Relaxed surfaces of SiZrS (P4/nmm)

Miller indices refer to the conventional cell with roughly a = 3.5 Å, c = 8.1 Å. A slab's termination, or an adsorbate's site, needn't be the most stable one. Unless it was free, the lattice is the bulk crystal's, which may come from another functional.

A (001) slab (4 S, 4 Si and 4 Zr atoms), relaxed in r2SCAN:
12
Lattice="3.5491 0 0 0 3.5491 0 0 0 29.2919" pbc="T T F"
S 2.662 2.662 7.438
Zr 0.887 0.887 8.415
Si 2.662 0.887 10.58
Si 0.887 2.662 10.58
Zr 2.662 2.662 12.77
S 0.887 0.887 13.649
S 2.662 2.662 15.643
Zr 0.887 0.887 16.522
Si 2.662 0.887 18.712
Si 0.887 2.662 18.712
Zr 2.662 2.662 20.877
S 0.887 0.887 21.854
